Relaxed surfaces of NdMn2Si2 (I4/mmm)

Miller indices refer to the conventional cell with roughly a = 4.1 Å, c = 10.6 Å. A slab's termination, or an adsorbate's site, needn't be the most stable one. Unless it was free, the lattice is the bulk crystal's, which may come from another functional.

A (001) slab (4 Mn, 2 Nd and 4 Si atoms, net moment 0.4 μB), relaxed in r2SCAN with the first 5 atoms held:
10
Lattice="4.1233 0 0 0 4.1233 0 0 0 24.7492" pbc="T T F"
Mn 2.062 0 10.374
Mn 0 2.062 10.374
Si 0 0 11.761
Nd 2.062 2.062 12.988
Si 0 0 14.216
Nd 0 0 7.955
Si 2.062 2.062 8.87
Mn 2.062 0 15.537
Mn 0 2.062 15.536
Si 2.062 2.062 16.709

A (001) slab (8 Mn, 4 Nd and 8 Si atoms), relaxed in r2SCAN:
20
Lattice="5.8312 0 0 0 5.8312 0 0 0 25.9766" pbc="T T F"
Nd 0 0 7.978
Si 2.916 0 8.931
Si 0 2.916 8.931
Mn 1.473 1.473 10.364
Mn 4.358 1.473 10.364
Mn 1.473 4.358 10.364
Mn 4.358 4.358 10.364
Si 0 0 11.769
Si 2.916 2.916 11.787
Nd 2.916 0 12.988
Nd 0 2.916 12.988
Si 0 0 14.19
Si 2.916 2.916 14.208
Mn 1.443 1.443 15.612
Mn 4.388 1.443 15.613
Mn 1.443 4.388 15.613
Mn 4.388 4.388 15.612
Si 2.916 0 17.045
Si 0 2.916 17.045
Nd 2.916 2.916 17.998

A (103) slab (8 Mn, 4 Nd and 8 Si atoms), relaxed in r2SCAN:
20
Lattice="4.1233 0 0 -2.0616 8.0986 0 0 0 24.8366" pbc="T T F"
Mn 2.062 1.519 7.908
Si 0 7.173 8.045
Nd 2.062 4.958 8.49
Si 0 2.646 8.709
Mn 0 0.11 9.036
Mn 0 6.648 10.463
Si 0 4.164 10.657
Nd 2.062 1.794 11.08
Si 2.062 7.534 11.484
Mn 2.062 5.055 11.768
Mn 0 3.496 13.068
Si 0 1.017 13.352
Nd 0 6.757 13.756
Si 2.062 4.388 14.18
Mn 2.062 1.903 14.374
Mn 0 0.342 15.8
Si 2.062 5.905 16.128
Nd 0 3.594 16.347
Si 2.062 1.378 16.792
Mn 0 7.032 16.929

A (104) slab (20 Mn, 10 Nd and 20 Si atoms, net moment 0.4 μB), relaxed in r2SCAN with the first 15 atoms held:
50
Lattice="4.1233 0 0 0 19.5285 0 0 0 26.6937" pbc="T T F"
Mn 0 8.74 12.243
Nd 2.062 13.622 12.243
Si 0 16.02 12.176
Mn 0 18.504 12.243
Si 0 11.224 12.31
Nd 0 2.117 13.347
Si 2.062 4.515 13.28
Mn 2.062 6.999 13.347
Mn 2.062 16.763 13.347
Si 2.062 19.247 13.414
Si 0 12.538 14.383
Mn 0 5.258 14.451
Si 0 7.741 14.518
Nd 2.062 10.14 14.451
Mn 0 15.022 14.451
Si 0 3.303 7.746
Nd 2.062 1.18 7.998
Mn 0 5.755 7.96
Si 2.062 11.347 8.849
Mn 2.062 4.224 8.869
Si 2.062 6.763 8.908
Nd 0 9.087 8.999
Mn 2.062 13.79 9.068
Si 0 19.439 9.873
Mn 0 12.23 9.977
Si 0 14.791 10.017
Mn 0 2.448 10.104
Nd 2.062 17.072 10.127
Si 2.062 8.003 11.044
Mn 2.062 0.701 11.14
Nd 0 5.599 11.15
Si 2.062 3.21 11.201
Mn 2.062 10.493 11.173
Si 2.062 1.03 15.502
Mn 2.062 13.26 15.511
Mn 2.062 3.529 15.591
Si 2.062 15.757 15.637
Nd 0 18.176 15.574
Mn 0 1.884 16.642
Nd 2.062 6.634 16.601
Si 0 4.355 16.722
Si 0 8.957 16.67
Mn 0 11.508 16.704
Mn 2.062 9.952 17.629
Nd 0 14.631 17.691
Mn 2.062 19.472 17.728
Si 2.062 12.387 17.827
Si 2.062 16.936 17.784
Si 0 0.678 18.7
Mn 0 17.828 18.765

A (105) slab (24 Mn, 12 Nd and 24 Si atoms), relaxed in r2SCAN:
60
Lattice="4.1233 0 0 0 23.1165 0 0 0 26.7108" pbc="T T F"
Si 2.062 2.238 7.928
Nd 0 0.108 7.979
Si 0 14.08 8.109
Mn 2.062 4.661 8.34
Mn 0 16.452 8.322
Mn 0 3.05 9.128
Mn 2.062 14.695 9.155
Si 0 5.575 9.376
Si 2.062 17.224 9.39
Nd 2.062 7.889 9.685
Nd 0 19.468 9.741
Si 2.062 21.815 9.732
Si 0 10.147 9.806
Mn 0 12.625 10.018
Mn 2.062 1.179 10.2
Mn 2.062 10.885 10.965
Mn 0 22.456 11.094
Si 2.062 13.372 11.246
Si 0 1.825 11.362
Nd 0 15.764 11.434
Nd 2.062 4.206 11.5
Si 0 6.6 11.615
Si 2.062 18.177 11.654
Mn 0 9.04 11.998
Mn 2.062 20.667 11.994
Mn 2.062 7.207 12.899
Mn 0 18.793 12.918
Si 2.062 9.671 13.18
Nd 0 12.058 13.266
Si 0 21.248 13.278
Nd 2.062 0.554 13.444
Si 2.062 14.479 13.432
Si 0 2.94 13.531
Mn 0 5.404 13.812
Mn 2.062 16.935 13.793
Mn 2.062 3.571 14.713
Mn 0 15.06 14.716
Si 2.062 6.011 15.096
Si 0 17.55 15.057
Nd 0 8.405 15.211
Si 2.062 10.786 15.349
Nd 2.062 19.963 15.276
Si 0 22.356 15.465
Mn 2.062 13.271 15.616
Mn 0 1.726 15.746
Mn 0 11.432 16.51
Mn 2.062 23.103 16.693
Si 2.062 2.464 16.905
Nd 0 4.722 17.026
Si 0 13.913 16.979
Nd 2.062 16.26 16.969
Si 2.062 7.036 17.335
Si 0 18.504 17.321
Mn 2.062 9.561 17.582
Mn 0 21.032 17.556
Mn 0 7.95 18.372
Mn 2.062 19.276 18.388
Si 2.062 21.648 18.602
Nd 2.062 12.503 18.731
Si 0 10.373 18.782
